Relaxed structures from a DFT study of self-trapped holes (a peroxide at charge +2) in amorphous In-Zn oxide (In:Zn = 2:1)

They can include metastable forms and reference structures, such as a clean host or a free molecule. Learned potentials proposed many of the starting structures, and made any amorphous part.

A periodic cell (In48O96Zn24, charge +2), relaxed in r2SCAN:
168
Lattice="13.0218 0 0 0 13.0218 0 0 0 13.0218" pbc="T T T"
O 8.596 2.462 0.05
O 3.552 4.768 0.225
O 2.782 0.985 0.267
Zn 3.609 8.967 0.349
In 13.015 7.635 0.42
O 2.751 10.756 0.418
O 2.114 7.698 0.471
O 10.976 8.016 0.622
O 5.115 2.064 0.657
In 5.405 5.997 0.803
Zn 12.957 4.656 0.866
Zn 10.009 6.332 0.868
Zn 7.183 8.767 0.909
O 0.516 12.727 0.856
O 6.479 12.307 1.029
In 6.901 2.925 1.114
O 7.328 6.855 1.121
In 3.243 2.892 1.165
O 1.04 3.127 1.25
O 10.985 4.441 1.174
O 5.286 9.419 1.25
In 8.479 11.718 1.317
O 10.215 0.035 1.413
O 11.671 10.381 1.517
In 2.606 12.36 1.723
O 8.547 9.673 2.005
O 0.348 6.261 2.055
In 12.187 12.191 2.321
In 2.365 6.969 2.427
O 6.304 4.533 2.584
O 4.437 6.691 2.584
In 10.559 8.862 2.576
O 9.934 6.708 2.797
O 7.269 1.694 2.85
O 3.855 0.087 3.137
O 3.135 3.73 3.054
In 7.837 6.373 3.1
O 2.707 8.938 3.109
In 5.989 12.817 3.096
Zn 9.396 0.762 3.182
In 10.454 4.286 3.204
In 4.835 8.905 3.257
O 1.164 11.71 3.269
O 8.164 12.19 3.405
O 12.433 8.526 3.709
O 0.898 1.414 3.838
In 1.247 3.44 3.818
In 4.592 4.91 3.836
O 5.739 10.739 3.814
O 6.88 8.059 3.895
O 11.195 12.881 3.948
O 10.27 2.338 4.04
O 12.332 4.455 4.14
O 8.611 4.696 4.087
In 12.838 6.51 4.105
In 7.848 10.125 4.061
In 1.137 9.854 4.161
In 7.213 3.18 4.291
O 1.922 6.292 4.356
O 9.965 9.732 4.449
Zn 2.316 0.083 4.498
Zn 12.136 1.455 4.482
Zn 10.883 11.444 5.112
O 5.364 3.465 5.318
O 4.848 6.202 5.442
O 5.816 12.971 5.35
O 4.476 8.859 5.479
In 11.496 8.763 5.737
O 12.53 10.597 5.703
O 1.401 3.998 5.819
In 4.916 10.982 5.831
O 7.929 2.055 5.899
O 11.592 6.667 5.872
In 2.924 7.394 5.865
O 1.285 8.683 5.933
O 2.78 11.425 5.903
O 3.042 1.171 6.01
Zn 4.92 1.614 5.967
In 6.332 7.851 5.96
O 7.123 9.96 6.103
O 9.327 12.141 6.122
Zn 7.508 0.135 6.241
In 9.977 2.36 6.247
O 12.086 2.236 6.301
In 12.502 4.48 6.531
O 7.91 6.653 6.593
O 10.231 0.105 6.796
Zn 2.213 2.657 6.843
Zn 9.805 6.368 6.79
O 10.4 4.392 6.957
In 4.855 4.896 7.054
In 1.148 10.414 7.179
O 10.069 8.915 7.257
Zn 2.827 12.819 7.363
Zn 12.909 1.028 7.506
In 8.558 10.492 7.548
O 3.107 6.211 7.611
Zn 7.324 2.741 7.731
O 5.746 1.599 7.787
O 0.927 12.458 7.856
O 3.662 3.474 7.988
O 5.579 7.53 8.016
O 5.051 11.076 8.053
O 7.7 12.504 8.127
O 9.152 2.279 8.274
O 6.478 4.435 8.3
O 0.253 5.124 8.324
O 1.209 2.239 8.506
In 7.316 6.429 8.623
O 2.441 9.402 8.613
Zn 5.828 9.408 8.655
O 12.667 10.247 8.828
In 9.653 0.24 8.924
O 9.438 6.24 8.947
In 9.768 4.156 9.031
In 2.204 4.626 8.98
In 5.832 12.874 9.02
In 10.893 9.167 9.124
O 7.644 9.434 9.127
O 3.592 13.013 9.134
O 11.737 0.833 9.16
In 3.631 7.48 9.206
O 9.822 11.106 9.246
Zn 4.988 2.647 9.26
O 12.142 7.656 9.806
In 12.97 12.194 9.793
Zn 2.452 1.426 9.856
In 3.558 10.919 9.863
In 0.825 8.952 10.069
In 12.752 2.519 10.159
O 4.617 9.057 10.218
O 3.804 5.445 10.285
In 12.749 5.747 10.283
O 1.817 7.149 10.322
O 11.336 4.089 10.406
O 6.203 1.311 10.548
O 1.608 11.019 10.631
O 8.535 3.707 10.655
O 1.145 4.052 10.711
O 7.264 6.843 10.682
O 3.824 2.46 10.846
Zn 9.371 7.061 10.792
In 8.396 10.398 10.811
O 9.151 0.549 10.887
O 0.926 0.878 10.944
O 9.905 8.892 11
Zn 7.885 1.953 11.216
O 4.877 11.881 11.349
Zn 5.943 8.118 11.369
Zn 4.567 4.137 11.55
Zn 7.645 5.16 11.607
O 11.975 11.754 11.67
In 4.679 0.846 12.045
In 2.547 6.153 12.009
O 0.024 9.25 12.109
O 6.953 9.637 12.148
O 11.703 2.018 12.234
O 9.51 5.712 12.189
In 10.529 0.194 12.349
In 10.195 3.639 12.3
O 0.225 5.884 12.364
O 4.52 7.334 12.455
In 11.011 9.903 12.54
O 9.354 11.254 12.489
O 6.21 4.433 12.605
In 0.893 11.104 12.569
In 0.692 1.554 12.931
Zn 5.631 10.953 12.93

A periodic cell (In48O96Zn24, charge +2), relaxed in HSE06:
168
Lattice="13.0218 0 0 0 13.0218 0 0 0 13.0218" pbc="T T T"
O 8.551 2.497 0.068
O 3.528 4.787 0.216
O 2.759 0.994 0.283
In 0.005 7.629 0.403
Zn 3.597 8.984 0.392
O 2.112 7.704 0.491
O 2.71 10.756 0.457
O 5.073 2.104 0.589
O 11 8.012 0.616
In 5.393 6.011 0.805
Zn 12.965 4.667 0.85
Zn 10.039 6.325 0.86
Zn 7.174 8.777 0.926
O 0.503 12.717 0.855
In 3.212 2.914 1.146
In 6.848 2.932 1.115
O 7.302 6.864 1.129
O 6.511 12.288 1.06
O 1.029 3.124 1.22
O 10.984 4.431 1.167
O 5.279 9.425 1.276
In 8.496 11.71 1.325
O 10.229 0.01 1.406
O 11.649 10.365 1.52
In 2.589 12.369 1.727
O 0.348 6.273 2.048
O 8.547 9.681 2.02
In 12.207 12.146 2.32
In 2.357 6.972 2.44
O 6.29 4.542 2.578
O 4.418 6.681 2.581
In 10.554 8.85 2.572
O 7.139 1.705 2.847
O 9.919 6.739 2.781
O 3.117 3.75 3.038
O 3.861 0.046 3.131
In 7.847 6.374 3.079
O 2.721 8.924 3.129
In 5.997 12.809 3.102
Zn 9.478 0.693 3.207
In 10.468 4.221 3.18
In 4.845 8.906 3.272
O 1.156 11.678 3.266
O 8.186 12.196 3.415
O 12.43 8.514 3.72
O 0.923 1.421 3.843
In 1.253 3.437 3.832
In 4.596 4.904 3.82
O 5.761 10.733 3.831
O 6.887 8.043 3.899
O 11.249 12.847 3.95
O 10.282 2.303 4.043
O 8.621 4.663 4.001
O 12.331 4.446 4.112
In 12.821 6.498 4.091
In 7.856 10.124 4.068
In 1.136 9.831 4.161
In 7.21 3.175 4.274
O 1.893 6.314 4.362
O 9.969 9.724 4.443
Zn 2.35 0.081 4.506
Zn 12.167 1.432 4.499
Zn 10.895 11.421 5.124
O 5.371 3.473 5.303
O 4.834 6.194 5.428
O 5.825 12.965 5.354
O 4.502 8.857 5.478
In 11.468 8.747 5.73
O 12.53 10.554 5.722
O 1.378 3.996 5.816
In 2.938 7.398 5.845
In 4.922 10.983 5.83
Zn 4.923 1.615 5.947
O 7.947 2.072 5.882
O 11.582 6.663 5.858
O 1.342 8.712 5.936
O 2.804 11.438 5.913
O 3.046 1.186 6.026
In 6.348 7.852 5.957
O 7.156 9.952 6.107
O 9.368 12.156 6.146
Zn 7.53 0.141 6.222
O 12.084 2.226 6.303
In 9.987 2.356 6.253
In 12.508 4.475 6.545
O 7.91 6.647 6.591
O 10.22 0.113 6.815
Zn 9.802 6.329 6.793
Zn 2.201 2.667 6.857
O 10.422 4.372 6.969
In 4.845 4.904 7.036
In 1.155 10.413 7.184
O 10.085 8.948 7.273
Zn 2.821 12.823 7.37
Zn 12.888 1.015 7.529
O 3.124 6.246 7.605
In 8.565 10.504 7.565
Zn 7.324 2.756 7.706
O 5.744 1.618 7.777
O 0.924 12.441 7.861
O 3.639 3.515 7.982
O 5.597 7.546 8.004
O 5.063 11.098 8.046
O 7.709 12.521 8.115
O 9.151 2.283 8.268
O 6.466 4.448 8.267
O 0.272 5.156 8.311
O 1.188 2.219 8.501
In 7.306 6.417 8.611
O 2.44 9.432 8.629
Zn 5.833 9.423 8.647
O 12.675 10.25 8.847
In 9.649 0.243 8.94
O 9.419 6.205 8.939
In 9.766 4.138 9.046
In 2.212 4.674 8.988
In 5.836 12.892 8.975
In 10.909 9.178 9.129
O 7.64 9.478 9.14
O 3.599 13.014 9.144
O 11.735 0.819 9.183
Zn 4.956 2.645 9.23
In 3.629 7.515 9.187
O 9.818 11.113 9.26
O 12.154 7.654 9.803
In 12.978 12.191 9.8
Zn 2.433 1.43 9.852
In 3.562 10.933 9.882
In 0.826 8.959 10.073
In 12.748 2.515 10.164
O 4.62 9.068 10.201
O 3.795 5.467 10.287
In 12.748 5.741 10.275
O 1.843 7.185 10.324
O 11.336 4.081 10.403
O 6.196 1.257 10.546
O 1.611 11.028 10.641
O 8.532 3.69 10.66
O 1.125 4.049 10.671
O 7.263 6.836 10.661
O 3.827 2.465 10.821
Zn 9.36 7.049 10.782
In 8.412 10.377 10.827
O 9.176 0.565 10.902
O 0.914 0.888 10.955
O 9.922 8.883 10.992
Zn 7.869 1.933 11.232
Zn 5.943 8.123 11.361
O 4.802 11.876 11.418
Zn 4.54 4.144 11.563
Zn 7.641 5.153 11.611
O 11.982 11.746 11.673
In 4.642 0.85 12.019
In 2.581 6.211 12.008
O 0.029 9.254 12.113
O 11.686 2.011 12.244
O 9.509 5.698 12.187
O 6.955 9.638 12.154
In 10.546 0.173 12.347
In 10.17 3.623 12.301
O 0.248 5.894 12.343
O 4.52 7.354 12.466
In 11.02 9.891 12.541
O 9.365 11.236 12.494
O 6.19 4.46 12.609
In 0.895 11.103 12.566
In 0.672 1.54 12.939
Zn 5.647 10.964 12.947

A periodic cell (In48O96Zn24), relaxed in r2SCAN:
168
Lattice="13.0218 0 0 0 13.0218 0 0 0 13.0218" pbc="T T T"
O 8.57 2.427 0.026
O 3.559 4.797 0.212
O 2.777 0.973 0.301
In 13.006 7.651 0.415
Zn 3.609 8.975 0.373
O 5.081 2.144 0.528
O 2.112 7.704 0.45
O 2.722 10.744 0.453
O 10.945 7.999 0.584
Zn 12.952 4.663 0.836
In 5.45 6.041 0.791
Zn 9.995 6.292 0.808
Zn 7.208 8.822 0.931
O 0.499 12.698 0.897
O 6.451 12.34 0.997
In 3.221 2.916 1.135
In 6.869 2.947 1.079
O 10.995 4.395 1.119
O 7.384 6.905 1.103
O 1.048 3.147 1.193
O 5.293 9.437 1.252
In 8.46 11.764 1.286
O 10.286 0.007 1.401
O 11.681 10.335 1.5
In 2.592 12.36 1.74
O 0.341 6.279 2.025
O 8.543 9.758 2.009
In 2.373 6.977 2.407
In 12.174 12.113 2.377
O 6.329 4.607 2.506
In 10.511 8.817 2.522
O 4.434 6.694 2.564
O 9.985 6.563 2.732
O 7.011 1.755 2.822
O 3.145 3.767 3.026
O 2.736 8.963 3.04
In 7.87 6.378 3.096
In 5.992 12.823 3.095
O 3.86 0.039 3.156
Zn 9.567 0.68 3.224
In 10.473 4.297 3.169
In 4.885 8.907 3.26
O 1.16 11.71 3.311
O 8.172 12.321 3.314
O 12.447 8.584 3.663
O 0.97 1.467 3.8
In 4.655 4.897 3.789
O 5.844 10.729 3.838
In 1.29 3.503 3.879
O 6.846 8.005 3.882
O 10.326 2.334 3.988
O 11.265 12.848 4.036
O 12.362 4.489 4.099
O 8.611 4.66 4.058
In 12.793 6.562 4.062
In 1.166 9.831 4.13
In 7.959 10.235 4.221
In 7.262 3.13 4.306
O 1.873 6.34 4.327
Zn 12.204 1.492 4.44
O 9.752 9.136 4.397
Zn 2.334 0.092 4.511
O 5.399 3.444 5.294
O 4.801 6.156 5.429
O 4.413 8.821 5.428
O 5.863 12.943 5.366
In 11.38 8.823 5.663
O 8.971 11.489 5.749
Zn 10.909 11.883 5.702
O 8.04 1.962 5.848
O 12.41 10.629 5.784
In 4.937 10.942 5.842
Zn 4.941 1.568 5.935
O 1.485 4.108 5.85
O 11.619 6.698 5.856
In 2.885 7.38 5.857
In 6.292 7.766 5.926
O 1.283 8.729 5.911
O 2.799 11.443 5.915
O 3.041 1.206 6.004
Zn 7.714 13.004 6.055
O 12.244 2.409 6.208
In 10.094 2.351 6.257
O 6.888 9.794 6.255
In 12.523 4.582 6.507
O 7.875 6.563 6.59
Zn 9.809 6.468 6.838
O 10.689 0.353 6.911
Zn 2.116 2.638 6.852
O 10.418 4.425 6.962
In 4.819 4.839 7.022
In 1.106 10.441 7.165
O 10.034 8.76 7.289
Zn 2.785 12.85 7.358
Zn 12.641 0.982 7.486
In 8.516 10.421 7.506
O 3.086 6.214 7.604
Zn 7.36 2.67 7.655
O 5.737 1.633 7.753
O 0.879 12.495 7.822
O 3.627 3.455 7.984
O 5.555 7.477 8.01
O 7.766 12.524 8.04
O 5.045 11.091 8.077
O 9.162 2.297 8.261
O 6.434 4.358 8.299
O 0.257 5.167 8.329
O 1.168 2.234 8.514
In 7.276 6.354 8.608
O 2.429 9.42 8.589
Zn 5.841 9.382 8.56
In 9.715 0.228 8.827
O 12.671 10.276 8.851
In 5.879 12.896 8.902
In 9.789 4.154 9.015
In 2.201 4.635 8.966
O 9.407 6.226 8.955
O 3.598 0.009 9.112
In 10.901 9.181 9.106
Zn 5.034 2.698 9.239
In 3.641 7.479 9.193
O 7.625 9.452 9.152
O 9.829 11.085 9.187
O 11.759 0.855 9.335
Zn 2.469 1.457 9.814
O 12.149 7.675 9.804
In 3.584 10.931 9.835
In 0.008 12.23 9.807
In 0.837 8.97 10.058
In 12.794 2.533 10.186
O 4.634 9.062 10.172
O 3.812 5.453 10.276
In 12.742 5.764 10.281
O 1.831 7.172 10.317
O 11.348 4.09 10.407
O 6.211 1.254 10.506
O 8.543 3.673 10.639
O 1.635 11.023 10.64
O 1.165 4.091 10.716
O 7.243 6.836 10.657
O 9.161 0.495 10.822
O 3.85 2.474 10.811
Zn 9.33 7.094 10.767
In 8.402 10.451 10.784
O 0.994 0.891 10.98
O 9.895 8.913 10.986
Zn 7.899 1.899 11.167
Zn 5.956 8.159 11.345
O 4.802 11.859 11.397
Zn 4.569 4.138 11.557
Zn 7.656 5.145 11.56
O 11.997 11.749 11.67
In 4.659 0.833 12
In 2.557 6.166 11.994
O 9.512 5.7 12.128
O 0.022 9.252 12.099
O 6.968 9.664 12.141
O 11.709 2.007 12.244
In 10.544 0.189 12.308
In 10.183 3.609 12.274
O 0.212 5.909 12.349
O 4.538 7.365 12.448
In 11.006 9.908 12.523
O 9.362 11.275 12.473
O 6.222 4.474 12.581
In 0.893 11.102 12.574
Zn 5.621 10.956 12.931
In 0.681 1.52 12.964

A periodic cell (In48O96Zn24, charge +1, net moment 1 μB), relaxed in r2SCAN:
168
Lattice="13.0218 0 0 0 13.0218 0 0 0 13.0218" pbc="T T T"
O 3.658 4.846 0.199
In 0.03 7.515 0.216
O 2.673 1.082 0.339
O 2.226 7.682 0.405
O 10.937 7.96 0.521
O 5.083 2.027 0.675
O 2.497 10.949 0.652
Zn 12.81 4.631 0.776
Zn 9.784 6.341 0.852
Zn 3.284 9.266 0.94
O 0.332 12.815 0.936
In 6.958 2.762 1.002
In 5.845 5.925 1.025
Zn 7.245 8.739 0.968
O 6.424 12.296 1.047
In 3.201 3.015 1.072
O 10.85 4.365 1.069
O 0.979 3.2 1.17
O 5.235 9.374 1.291
O 10.183 0.054 1.435
O 11.661 10.369 1.446
In 8.433 11.774 1.377
O 7.775 6.897 1.496
O 0.359 6.255 1.882
In 2.365 12.615 1.865
O 8.568 9.769 2.069
In 2.438 6.678 2.308
In 10.594 8.844 2.445
In 12.049 12.133 2.392
O 6.223 4.309 2.492
O 4.531 6.651 2.612
O 7.536 1.777 2.759
O 10.424 6.512 2.828
O 3.004 4.057 2.908
O 2.719 8.835 2.898
Zn 9.38 0.884 3.117
In 10.496 4.28 3.135
In 5.881 12.692 3.097
O 3.799 0.058 3.236
In 4.872 8.797 3.301
O 1.032 11.7 3.369
O 8.048 12.293 3.434
In 8.439 6.815 3.688
O 12.39 8.645 3.665
O 1.026 1.471 3.817
In 4.674 4.839 3.815
In 1.292 3.528 3.926
In 12.623 6.566 3.874
O 5.766 10.651 3.896
O 10.393 2.379 3.984
O 6.846 8.123 3.998
In 1.178 9.765 4.03
O 11.162 12.906 4.022
O 12.395 4.479 4.099
O 8.669 4.782 4.066
In 7.295 3.237 4.208
In 7.91 10.145 4.179
O 1.735 6.372 4.254
O 9.578 8.67 4.322
Zn 12.219 1.48 4.397
Zn 2.316 0.085 4.661
O 5.387 3.361 5.259
O 5.847 12.919 5.295
O 4.321 8.778 5.432
O 4.775 6.087 5.483
In 11.278 8.791 5.645
O 9.048 11.251 5.615
Zn 10.926 11.873 5.644
O 8.06 1.993 5.721
Zn 7.811 12.977 5.675
In 2.802 7.275 5.801
O 12.32 10.558 5.836
In 4.837 10.953 5.847
Zn 4.945 1.494 5.931
O 1.549 4.139 5.901
O 11.65 6.698 5.855
O 1.328 8.764 5.855
O 2.747 11.503 5.938
In 6.181 7.787 5.984
O 3.034 1.228 6.133
In 10.113 2.383 6.189
O 12.297 2.419 6.186
O 7.943 6.672 6.407
In 12.581 4.629 6.506
O 6.728 9.82 6.524
O 10.755 0.367 6.815
Zn 9.866 6.45 6.833
O 10.48 4.422 6.948
Zn 2.095 2.669 6.967
In 4.811 4.682 7.033
In 1.099 10.441 7.12
O 9.932 8.75 7.303
Zn 12.624 0.955 7.427
In 8.488 10.515 7.491
Zn 2.815 12.874 7.52
Zn 7.333 2.586 7.551
O 3.14 6.238 7.62
O 7.939 12.677 7.651
O 5.751 1.513 7.762
O 0.855 12.49 7.811
O 6.618 4.402 8.025
O 3.577 3.429 8.127
O 5.66 7.611 8.066
O 4.789 11.27 8.054
O 9.165 2.271 8.188
O 0.351 5.191 8.381
O 0.976 2.134 8.493
In 7.331 6.33 8.457
Zn 5.798 9.552 8.523
O 2.435 9.452 8.596
In 9.725 0.209 8.708
O 12.721 10.247 8.846
In 6.208 12.687 8.826
In 9.708 4.128 8.948
O 9.45 6.221 8.89
In 2.307 4.829 9.114
In 3.66 7.661 9.056
In 10.925 9.217 9.053
O 9.839 11.062 9.062
Zn 4.722 2.117 9.245
O 3.451 0.23 9.31
O 11.695 0.758 9.277
O 7.124 10.689 9.317
O 12.154 7.728 9.832
In 0.002 12.184 9.796
In 3.575 11.062 9.938
Zn 2.299 1.677 10.103
In 0.893 8.963 10.091
In 12.575 2.414 10.187
In 12.588 5.773 10.196
O 4.655 9.113 10.202
O 11.288 4.071 10.327
O 4.004 5.466 10.283
O 1.967 7.157 10.359
O 6.202 0.968 10.506
O 7.307 6.895 10.492
O 1.312 3.579 10.557
O 8.475 3.616 10.575
O 9.036 0.212 10.715
Zn 9.334 7.131 10.739
O 1.614 11.007 10.697
O 9.792 8.998 10.879
In 8.434 10.742 10.86
O 0.833 0.81 11.043
Zn 7.867 1.782 11.026
O 3.941 2.443 10.994
Zn 6.068 8.24 11.303
Zn 7.589 5.172 11.399
Zn 4.699 4.119 11.597
O 11.908 11.726 11.642
O 4.624 11.772 11.64
In 3.194 6.504 11.985
In 4.659 0.747 12.109
O 9.422 5.72 12.089
O 0.044 9.248 12.115
O 11.578 2.01 12.18
In 10.072 3.634 12.229
O 13 5.741 12.197
O 7.074 9.655 12.226
In 10.414 0.206 12.322
In 10.991 9.849 12.468
O 6.39 4.381 12.632
O 5.098 7.162 12.555
In 0.774 11.195 12.607
O 9.392 11.27 12.602
O 8.617 2.182 12.868
In 0.575 1.597 12.971
Zn 5.614 10.837 12.996

A periodic cell (In48O96Zn24, charge +1, net moment 1 μB), relaxed in HSE06:
168
Lattice="13.0218 0 0 0 13.0218 0 0 0 13.0218" pbc="T T T"
O 3.609 4.819 0.196
In 0.028 7.54 0.23
O 2.663 1.081 0.36
O 2.21 7.682 0.423
O 10.944 7.982 0.532
O 5.081 2.044 0.624
O 2.475 10.937 0.65
Zn 12.816 4.654 0.796
Zn 9.83 6.329 0.84
Zn 3.281 9.265 0.949
O 0.325 12.811 0.924
In 6.941 2.796 0.993
In 5.812 5.928 1.008
Zn 7.24 8.743 0.973
In 3.19 2.998 1.091
O 10.854 4.357 1.083
O 6.428 12.269 1.064
O 0.977 3.206 1.154
O 5.227 9.366 1.309
O 10.179 0.05 1.402
In 8.442 11.777 1.365
O 7.738 6.894 1.478
O 11.622 10.383 1.453
O 0.356 6.289 1.907
In 2.359 12.596 1.853
O 8.572 9.777 2.058
In 2.415 6.742 2.337
In 12.053 12.134 2.38
O 6.209 4.329 2.473
In 10.609 8.839 2.451
O 4.498 6.637 2.602
O 7.606 1.857 2.726
O 10.414 6.517 2.813
O 2.725 8.851 2.919
O 3.029 3.951 2.957
Zn 9.387 0.917 3.078
In 10.507 4.288 3.147
In 5.869 12.616 3.103
O 3.8 0.009 3.211
In 4.882 8.772 3.309
O 1.019 11.68 3.34
O 8.037 12.304 3.402
In 8.426 6.816 3.613
O 12.398 8.641 3.675
O 1.026 1.47 3.835
In 4.671 4.828 3.799
In 12.638 6.569 3.905
O 5.784 10.615 3.919
O 10.413 2.396 3.996
In 1.299 3.514 3.961
O 8.671 4.804 4.044
O 6.856 8.11 4.006
In 1.175 9.772 4.04
O 11.167 12.906 3.997
O 12.41 4.486 4.104
In 7.922 10.14 4.149
In 7.317 3.253 4.197
O 1.747 6.373 4.275
O 9.582 8.676 4.3
Zn 12.218 1.483 4.408
Zn 2.346 0.09 4.652
O 5.428 3.371 5.239
O 5.834 12.904 5.28
O 4.341 8.758 5.426
O 4.782 6.085 5.454
In 11.253 8.787 5.648
O 8.992 11.238 5.604
Zn 10.873 11.851 5.597
O 8.071 2.002 5.708
Zn 7.79 12.984 5.7
O 11.632 6.71 5.845
In 2.81 7.29 5.812
Zn 4.965 1.507 5.931
O 1.526 4.094 5.93
O 1.352 8.791 5.855
O 12.292 10.55 5.858
In 4.849 10.92 5.855
O 2.755 11.479 5.918
In 6.199 7.776 5.993
O 3.05 1.209 6.151
In 10.12 2.363 6.195
O 12.303 2.378 6.236
O 7.935 6.665 6.445
In 12.582 4.594 6.528
O 6.724 9.786 6.566
O 10.665 0.327 6.79
Zn 9.857 6.411 6.819
O 10.495 4.403 6.942
Zn 2.122 2.635 6.997
In 4.867 4.724 7.002
In 1.087 10.447 7.129
Zn 12.554 0.814 7.347
O 9.933 8.794 7.312
Zn 7.349 2.585 7.537
In 8.476 10.527 7.5
Zn 2.877 12.805 7.491
O 3.127 6.246 7.608
O 7.924 12.666 7.678
O 5.774 1.496 7.76
O 0.889 12.516 7.829
O 6.633 4.401 8.03
O 4.802 11.243 8.025
O 3.677 3.454 8.061
O 5.64 7.564 8.066
O 9.181 2.276 8.18
O 0.36 5.252 8.356
In 7.334 6.324 8.471
Zn 5.8 9.524 8.512
O 2.414 9.468 8.605
In 9.727 0.213 8.713
O 1.242 2.51 8.792
In 6.181 12.677 8.831
In 9.725 4.121 8.947
O 9.448 6.202 8.883
O 12.71 10.275 8.854
In 2.287 4.722 9.03
In 3.62 7.634 9.068
In 10.928 9.225 9.053
O 9.813 11.058 9.086
O 11.751 0.78 9.222
Zn 4.787 2.198 9.228
O 3.515 0.111 9.291
O 7.105 10.688 9.336
O 12.165 7.734 9.815
In 0.002 12.195 9.801
In 3.58 11.014 9.945
Zn 2.372 1.477 10.069
In 0.874 8.989 10.096
In 12.601 2.43 10.179
In 12.622 5.778 10.198
O 4.647 9.091 10.174
O 11.301 4.069 10.306
O 3.893 5.427 10.276
O 1.973 7.245 10.412
O 6.208 0.979 10.499
O 7.312 6.885 10.494
O 8.489 3.633 10.559
O 9.105 0.301 10.708
O 1.125 3.935 10.746
Zn 9.344 7.106 10.728
O 1.607 11.033 10.701
O 3.905 2.418 10.947
O 9.812 8.979 10.884
In 8.42 10.657 10.858
O 0.833 0.865 11.046
Zn 7.882 1.803 11.025
Zn 6.038 8.204 11.302
Zn 7.598 5.159 11.412
Zn 4.636 4.109 11.605
O 11.915 11.741 11.641
O 4.608 11.774 11.649
In 3.139 6.476 11.993
In 4.676 0.752 12.082
O 9.431 5.706 12.095
O 0.023 9.267 12.126
O 11.589 2.013 12.171
In 10.085 3.633 12.225
O 12.946 5.785 12.22
O 7.053 9.624 12.222
In 10.433 0.204 12.307
O 5.04 7.139 12.543
In 10.981 9.863 12.477
O 6.349 4.399 12.613
In 0.77 11.193 12.602
O 9.372 11.273 12.565
O 8.595 2.247 12.867
In 0.569 1.6 12.988
Zn 5.618 10.834 12.994
